Relaxed structures from a DFT study of a regular Al-O bond near the interface of Al2O3 on GaN(0001)

They can include metastable forms and reference structures, such as a clean host or a free molecule. Learned potentials proposed many of the starting structures, and made any amorphous part.

A reaction's end (Al52Ga75H6N75O80), relaxed in HSE06:
288
Lattice="11.4785 0 0 -0.4415 11.47 0 -0.3313 -0.3754 23.6772" pbc="T T T"
N 7.862 5.499 0.044
N 0.796 10.092 0.044
N 8.739 2.456 0.112
N 2.524 4.003 0.093
N 10.953 4.789 0.129
N 6.538 0.175 0.236
N 0.334 1.691 0.198
N 4.751 6.265 0.162
N 6.966 8.556 0.156
N 3.909 9.367 0.185
N 1.684 7.063 0.254
N 10.05 7.833 0.289
N 9.157 10.889 0.289
Ga 5.156 1.486 0.674
Ga 2.155 2.193 0.709
Ga 7.354 3.738 0.67
Ga 4.311 4.473 0.75
Ga 2.547 10.627 0.741
Ga 8.299 0.732 0.849
Ga 10.471 3.012 0.769
Ga 1.223 5.246 0.803
Ga 9.576 6.008 0.801
Ga 6.554 6.752 0.768
Ga 3.483 7.575 0.808
Ga 0.343 8.361 0.833
Ga 5.669 9.83 0.824
Ga 10.967 11.34 0.801
Ga 8.688 9.083 0.881
N 5.176 1.448 2.666
N 2.103 2.206 2.679
N 10.493 2.977 2.721
N 7.387 3.732 2.673
N 4.299 4.495 2.713
N 1.219 5.267 2.745
N 6.521 6.79 2.728
N 3.43 7.567 2.748
N 2.533 10.628 2.708
N 10.946 11.381 2.743
N 8.28 0.698 2.777
N 9.603 6.02 2.752
N 0.346 8.337 2.769
N 8.716 9.095 2.805
N 5.641 9.861 2.761
Ga 3.423 0.941 3.343
Ga 5.631 3.221 3.331
Ga 6.499 0.192 3.363
Ga 0.343 1.704 3.359
Ga 8.718 2.491 3.369
Ga 2.541 3.981 3.358
Ga 10.932 4.753 3.382
Ga 7.83 5.502 3.354
Ga 4.753 6.277 3.352
Ga 1.665 7.049 3.387
Ga 10.049 7.807 3.385
Ga 6.947 8.572 3.396
Ga 3.86 9.362 3.362
Ga 0.788 10.119 3.398
Ga 9.171 10.889 3.391
N 6.502 0.189 5.314
N 3.407 0.945 5.305
N 0.331 1.702 5.318
N 8.725 2.478 5.328
N 5.626 3.231 5.295
N 2.525 3.987 5.318
N 10.925 4.75 5.335
N 7.828 5.519 5.307
N 4.74 6.292 5.307
N 1.647 7.047 5.335
N 10.043 7.811 5.336
N 6.946 8.59 5.339
N 3.847 9.363 5.313
N 0.768 10.115 5.343
N 9.169 10.889 5.339
Ga 5.17 1.455 5.945
Ga 4.296 4.504 5.928
Ga 6.51 6.797 5.941
Ga 3.416 7.573 5.938
Ga 5.614 9.875 5.943
Ga 11.373 -0.074 5.984
Ga 8.274 0.689 5.955
Ga 2.085 2.209 5.975
Ga 10.493 2.969 5.983
Ga 7.388 3.742 5.951
Ga 1.206 5.263 5.977
Ga 9.591 6.023 5.952
Ga 0.327 8.328 5.971
Ga 8.723 9.1 5.958
Ga 2.529 10.636 5.968
N -0.099 -0.08 7.942
N 8.275 0.68 7.909
N 5.155 1.458 7.895
N 2.069 2.213 7.941
N 10.499 2.958 7.95
N 7.386 3.744 7.904
N 4.284 4.515 7.878
N 1.189 5.264 7.944
N 9.576 6.016 7.899
N 6.509 6.816 7.886
N 3.405 7.583 7.885
N 0.319 8.323 7.924
N 8.727 9.106 7.907
N 5.601 9.889 7.887
N 2.511 10.643 7.919
Ga 6.495 0.201 8.533
Ga 8.714 2.463 8.54
Ga 5.609 3.241 8.507
Ga 4.736 6.307 8.485
Ga 1.654 7.058 8.541
Ga 10.024 7.791 8.535
Ga 6.938 8.622 8.492
Ga 3.838 9.37 8.529
Ga 3.399 0.95 8.575
Ga 0.327 1.675 8.641
Ga 2.536 3.993 8.552
Ga 10.882 4.76 8.579
Ga 7.812 5.535 8.551
Ga 0.763 10.098 8.586
Ga 9.174 10.89 8.566
N 5.599 3.259 10.446
N 4.732 6.329 10.412
N 6.928 8.674 10.422
N 6.48 0.241 10.475
N 3.377 0.964 10.534
N 8.717 2.47 10.479
N 2.552 4.003 10.519
N 7.765 5.546 10.513
N 1.667 7.041 10.503
N 10.001 7.762 10.47
N 3.818 9.384 10.472
N 9.2 10.891 10.524
N 10.845 4.765 10.556
N 0.773 10.039 10.551
N 0.323 1.635 10.664
Ga 1.184 5.261 11.041
Ga 8.711 9.105 11.021
Ga 5.153 1.505 11.124
Ga 10.452 2.951 11.147
Ga 7.365 3.733 11.055
Ga 4.338 4.569 11.068
Ga 6.457 6.885 11.061
Ga 3.436 7.596 11.082
Ga 0.286 8.236 11.128
Ga 5.591 9.932 11.07
Ga 8.262 0.68 11.161
Ga 2.094 2.247 11.227
Ga 2.511 10.637 11.169
Ga 9.491 6.043 11.261
Ga -0.529 11.25 11.314
H 8.299 0.643 12.701
O 6.434 7.435 12.82
O 7.298 3.364 12.88
O 4.721 4.72 12.922
O 1.047 5.167 12.873
O 3.754 7.506 12.905
O 0.054 7.829 12.941
O 8.911 8.954 12.858
O 5.228 10.078 12.878
O 4.957 1.707 12.978
O 2.525 10.977 13.029
O 1.84 2.575 13.087
O 10.381 3.063 13.08
O 8.913 6.133 13.1
O -0.213 10.614 13.17
Al 7.989 7.662 13.641
Al 4.61 -0.202 13.825
Al 5.613 3.246 13.752
Al 0.457 3.734 13.807
Al 5.13 8.477 13.822
Al 8.721 2.913 13.883
Al 3.99 6.055 13.936
Al 10.386 9.05 13.915
Al 0.77 6.538 14.042
Al 1.622 -0.106 14.237
Al 2.771 2.585 14.624
O 8.69 1.339 14.746
H 1.201 8.598 14.708
O -0.347 5.29 14.84
O 2.411 6.12 14.815
Al 9.264 5.761 14.889
O 6.881 8.674 14.856
O 4.147 3.653 15.025
O 9.467 7.63 15.024
O 4.058 9.531 14.974
O 5.631 0.417 15.103
O 0.405 0.84 15.143
O 3.175 0.94 15.094
O 5.016 6.942 15.053
O 6.656 2.961 15.246
O 8.954 4.034 15.178
O 0.57 8.069 15.211
O 9.491 10.197 15.173
H 2.499 9.909 15.291
Al 10.144 0.466 15.372
O 1.268 3.23 15.415
Al 7.089 1.178 15.638
O 7.454 5.936 15.637
O 1.585 10.196 15.576
Al 7.974 9.63 15.912
Al 6.464 7.343 16.106
Al 7.468 4.22 16.312
Al 4.568 0.842 16.523
Al -0.22 4.987 16.628
Al 2.4 6.383 16.572
O 7.372 11.117 16.576
Al 0.583 1.951 16.663
Al 4.069 9.144 16.685
Al 4.414 3.947 16.77
O 10.327 1.335 16.881
O 9.695 5.843 16.924
O 2.637 8.103 16.94
Al 1.04 9.016 16.872
Al 9.601 7.619 17.021
O 7.962 8.286 17.067
O 6.212 1.434 17.25
O 0.805 6.212 17.173
O 3.86 2.352 17.292
O 5.97 4.508 17.415
O 5.346 8.071 17.366
O 10.797 8.905 17.383
O -0.144 3.471 17.529
O 3.312 5.17 17.467
O 4.005 10.751 17.483
O 8.537 3.807 17.773
Al 9.624 2.457 18.042
Al 7.215 0.357 18.106
O 1.538 1.368 18.082
O 1.573 9.806 18.493
Al 9.067 5.357 18.693
O 8.532 1.203 18.802
Al 3.295 2.314 18.966
O 9.721 7.222 18.962
Al 5.082 7.683 19.081
Al 10.315 9.306 19.086
Al 1.564 -0.049 19.183
Al 5.905 4.644 19.244
O 2.117 3.66 19.339
O 5.946 10.783 19.258
O -0.602 11.014 19.297
Al 0.303 3.474 19.422
Al 2.951 5.297 19.392
O 8.716 10.107 19.361
Al 4.121 10.658 19.374
O 10.606 2.171 19.546
O 10.698 4.95 19.456
O 4.669 6.021 19.46
O 3.775 8.824 19.47
O 3.4 0.599 19.599
O 1.722 6.634 19.553
Al 9.895 0.492 19.698
O 4.791 3.285 19.683
O 7.559 5.204 19.717
Al 1.964 8.435 19.672
Al -0.164 6.651 19.785
O 6.515 8.087 19.948
Al 7.148 9.669 19.87
O 0.117 8.484 20.074
O 1.586 -0.282 21.136
O 0.546 3.644 21.328
O 3.077 5.095 21.313
O 3.992 10.638 21.337
O 9.332 0.621 21.426
O 6.731 2.096 21.353
O 5.825 4.769 21.524
O 10.785 6.316 21.543
O 2.042 8.667 21.487
O 3.402 2.275 21.56
Al 5.235 2.941 21.563
O 8.97 3.851 21.595
O 7.264 9.747 21.639
Al 3.162 0.453 21.681
Al 7.62 5.129 21.658
O 8.033 6.919 21.736
O 4.841 7.645 21.757
O 10.047 9.264 21.755
Al 0.482 9.598 21.767
Al 8.348 2.128 21.899
Al 2.241 3.633 21.886
Al 10.609 4.529 21.923
Al 6.643 8.065 21.896
Al 4.494 5.894 21.972
Al 3.674 9.011 22.003
Al 9.645 7.526 22.136
Al 8.779 10.471 22.149
H 6.239 -0.228 22.894
H -0.019 1.293 22.857
H 1.342 6.715 22.913
N 3.09 0.513 23.66
N 5.257 2.868 23.654

A reaction's end (Al52Ga75H6N75O80), relaxed in HSE06:
288
Lattice="11.4785 0 0 -0.4415 11.47 0 -0.3313 -0.3754 23.6772" pbc="T T T"
N 7.87 5.503 0.045
N 0.796 10.098 0.048
N 8.745 2.457 0.113
N 2.527 4.004 0.097
N 10.959 4.79 0.121
N 6.543 0.178 0.236
N 0.341 1.691 0.198
N 4.758 6.27 0.158
N 6.973 8.56 0.151
N 3.913 9.374 0.186
N 1.69 7.066 0.252
N 10.057 7.836 0.281
N 9.16 10.89 0.285
Ga 5.165 1.488 0.68
Ga 2.161 2.195 0.712
Ga 7.362 3.741 0.67
Ga 4.317 4.477 0.745
Ga 2.551 10.63 0.744
Ga 8.304 0.733 0.848
Ga 10.479 3.013 0.762
Ga 1.227 5.248 0.798
Ga 9.586 6.009 0.794
Ga 6.56 6.756 0.761
Ga 3.49 7.579 0.803
Ga 0.349 8.363 0.829
Ga 5.676 9.832 0.821
Ga 10.968 11.343 0.8
Ga 8.695 9.083 0.877
N 5.187 1.442 2.671
N 2.114 2.2 2.681
N 10.505 2.97 2.717
N 7.399 3.726 2.674
N 4.309 4.49 2.71
N 1.23 5.263 2.742
N 9.616 6.016 2.748
N 6.531 6.787 2.724
N 3.44 7.564 2.746
N 2.542 10.624 2.711
N 10.956 11.376 2.743
N 8.289 0.691 2.777
N 0.356 8.333 2.767
N 8.727 9.09 2.803
N 5.65 9.857 2.759
Ga 3.434 0.935 3.345
Ga 5.641 3.215 3.327
Ga 7.841 5.498 3.344
Ga 4.763 6.272 3.344
Ga 6.51 0.185 3.366
Ga 0.355 1.698 3.359
Ga 8.731 2.483 3.364
Ga 2.551 3.975 3.354
Ga 10.944 4.746 3.374
Ga 1.676 7.045 3.382
Ga 10.061 7.803 3.381
Ga 6.956 8.568 3.391
Ga 3.871 9.358 3.362
Ga 0.798 10.114 3.399
Ga 9.181 10.885 3.389
N 6.517 0.175 5.319
N 3.421 0.931 5.308
N 0.35 1.687 5.319
N 8.744 2.46 5.324
N 5.639 3.215 5.291
N 2.539 3.972 5.314
N 10.944 4.735 5.329
N 7.844 5.507 5.297
N 4.754 6.281 5.3
N 1.663 7.036 5.333
N 10.059 7.801 5.336
N 6.957 8.583 5.335
N 3.863 9.354 5.316
N 0.784 10.104 5.347
N 9.185 10.88 5.338
Ga 5.184 1.438 5.948
Ga 7.404 3.725 5.931
Ga 4.31 4.492 5.918
Ga 9.609 6.006 5.936
Ga 6.524 6.787 5.926
Ga 3.433 7.563 5.933
Ga 8.734 9.092 5.946
Ga 11.388 -0.087 5.986
Ga 8.286 0.672 5.958
Ga 2.103 2.195 5.98
Ga 10.512 2.952 5.976
Ga 1.226 5.249 5.966
Ga 0.345 8.317 5.971
Ga 5.627 9.863 5.954
Ga 2.546 10.625 5.974
N -0.081 -0.099 7.947
N 8.289 0.654 7.916
N 5.17 1.433 7.898
N 2.092 2.191 7.95
N 10.526 2.934 7.945
N 7.41 3.717 7.879
N 4.303 4.499 7.865
N 1.217 5.244 7.934
N 9.601 5.989 7.885
N 6.53 6.8 7.87
N 3.426 7.568 7.879
N 0.341 8.308 7.932
N 8.739 9.096 7.894
N 5.614 9.868 7.906
N 2.533 10.625 7.93
Ga 8.739 2.439 8.522
Ga 5.629 3.221 8.483
Ga 7.826 5.507 8.507
Ga 4.758 6.29 8.473
Ga 1.685 7.032 8.529
Ga 10.028 7.776 8.492
Ga 6.96 8.6 8.491
Ga 3.849 9.346 8.55
Ga 6.506 0.184 8.555
Ga 3.419 0.928 8.599
Ga 2.561 3.973 8.554
Ga 10.918 4.735 8.561
Ga 0.788 10.091 8.59
Ga 9.194 10.87 8.575
Ga 0.353 1.653 8.653
N 5.631 3.24 10.403
N 4.762 6.309 10.392
N 9.996 7.732 10.426
N 6.963 8.635 10.425
N 6.486 0.215 10.511
N 8.749 2.437 10.46
N 2.582 3.986 10.521
N 10.892 4.731 10.542
N 7.778 5.502 10.466
N 1.696 7.017 10.5
N 3.827 9.347 10.501
N 9.228 10.863 10.536
N 3.389 0.931 10.563
N 0.8 10.019 10.571
N 0.352 1.603 10.678
Ga 7.391 3.691 11.01
Ga 6.488 6.839 11.045
Ga 0.29 8.21 10.996
Ga 8.736 9.084 11.045
Ga 10.481 2.917 11.135
Ga 4.378 4.544 11.057
Ga 1.224 5.24 11.069
Ga 9.495 5.974 11.142
Ga 3.472 7.545 11.121
Ga 5.616 9.883 11.056
Ga 8.285 0.655 11.158
Ga 5.156 1.513 11.165
Ga 2.542 10.616 11.232
Ga 2.123 2.235 11.254
Ga -0.505 11.22 11.363
H 8.349 0.651 12.699
H 10.479 7.078 12.812
O 6.547 7.309 12.819
O -0.126 7.565 12.798
O 4.901 1.977 12.917
O 7.382 3.412 12.851
O 4.812 4.757 12.875
O 1.137 5.189 12.913
O 3.785 7.343 12.935
O 8.994 8.956 12.887
O 5.313 9.85 12.87
O 1.832 2.626 13.086
O 10.399 3.074 13.061
O 9.1 6.188 13.056
O 2.601 10.908 13.123
O -0.156 10.558 13.197
Al 5.692 3.347 13.657
Al 8.066 7.66 13.66
Al 0.458 3.752 13.799
Al 5.219 8.222 13.815
Al 8.761 2.904 13.861
Al 4.205 10.75 13.934
Al 3.966 5.867 14.05
Al 0.833 6.555 14.108
Al 10.432 9.13 14.059
Al 1.684 -0.103 14.396
Al 2.761 2.688 14.617
O 8.626 1.341 14.741
O -0.347 5.321 14.831
Al 9.282 5.747 14.94
O 2.395 6.194 14.922
O 6.916 8.588 14.852
H 1.196 8.879 14.927
O 5.478 0.394 14.993
O 4.019 3.933 15.015
O 9.472 7.622 15.049
O 0.475 8.194 14.954
O 4.204 9.3 14.971
O 0.332 0.922 15.065
O 5.083 6.777 15.059
O 3.011 1.075 15.226
O 6.568 2.987 15.212
O 8.959 4.007 15.172
O 9.454 10.217 15.221
Al 10.105 0.491 15.367
O 1.225 3.309 15.423
Al 6.967 1.149 15.548
O 7.493 5.91 15.625
O 1.455 10.244 15.693
Al 7.938 9.598 15.93
Al 6.466 7.291 16.13
Al 7.445 4.201 16.297
Al 4.439 0.871 16.465
O 7.252 11.081 16.51
Al 0.573 1.948 16.634
Al -0.207 4.947 16.609
Al 2.333 6.438 16.671
Al 3.977 9.137 16.673
Al 4.375 4.05 16.771
O 10.312 1.309 16.891
O 9.697 5.817 16.921
O 2.526 8.154 17.023
Al 1.048 9.25 17.012
Al 9.627 7.605 17.054
O 7.962 8.257 17.089
O 6.127 1.416 17.157
O 0.735 6.211 17.209
O 3.844 2.442 17.271
O 5.287 8.045 17.345
O 5.956 4.557 17.411
O 10.809 8.915 17.425
O 3.944 10.763 17.439
O -0.175 3.449 17.532
O 3.287 5.241 17.535
O 8.503 3.792 17.761
Al 7.138 0.358 18.037
Al 9.59 2.441 18.024
O 1.5 1.402 18.101
O 1.598 9.897 18.623
O 8.475 1.176 18.747
Al 9.065 5.334 18.686
Al 3.303 2.355 18.953
O 9.717 7.201 18.961
Al 5.071 7.691 19.073
Al 10.295 9.314 19.122
Al 5.903 4.66 19.249
O 5.894 10.795 19.221
Al 1.53 0.027 19.255
Al 4.06 10.668 19.338
O -0.627 11.025 19.337
Al 0.286 3.442 19.413
O 2.107 3.671 19.357
Al 2.946 5.308 19.429
O 8.688 10.109 19.356
O 10.543 2.168 19.544
O 10.688 4.928 19.472
O 4.673 6.034 19.508
O 3.764 8.824 19.475
O 3.39 0.65 19.601
O 1.72 6.642 19.573
Al 9.837 0.485 19.677
O 4.791 3.304 19.685
O 7.56 5.201 19.718
Al 1.957 8.441 19.702
Al -0.165 6.639 19.77
O 6.503 8.108 19.938
Al 7.105 9.704 19.862
O 0.109 8.479 20.077
O 1.57 -0.23 21.175
O 0.538 3.611 21.331
O 3.068 5.104 21.332
O 3.97 10.653 21.324
O 9.298 0.621 21.413
O 6.726 2.1 21.354
O 5.829 4.773 21.536
O 10.786 6.314 21.537
O 2.031 8.692 21.504
O 3.417 2.292 21.584
Al 5.236 2.95 21.571
O 8.964 3.853 21.6
O 7.24 9.766 21.633
Al 3.169 0.476 21.696
Al 7.622 5.134 21.659
O 8.031 6.928 21.729
O 10.037 9.273 21.745
O 4.84 7.661 21.764
Al 0.475 9.624 21.777
Al 8.342 2.133 21.899
Al 2.235 3.632 21.888
Al 10.609 4.524 21.906
Al 6.641 8.076 21.885
Al 4.498 5.906 21.963
Al 3.673 9.029 22.001
Al 9.649 7.527 22.127
Al 8.764 10.476 22.143
H 6.245 -0.223 22.894
H -0.003 1.292 22.856
H 1.347 6.717 22.911
N 3.098 0.518 23.67
N 5.266 2.871 23.663
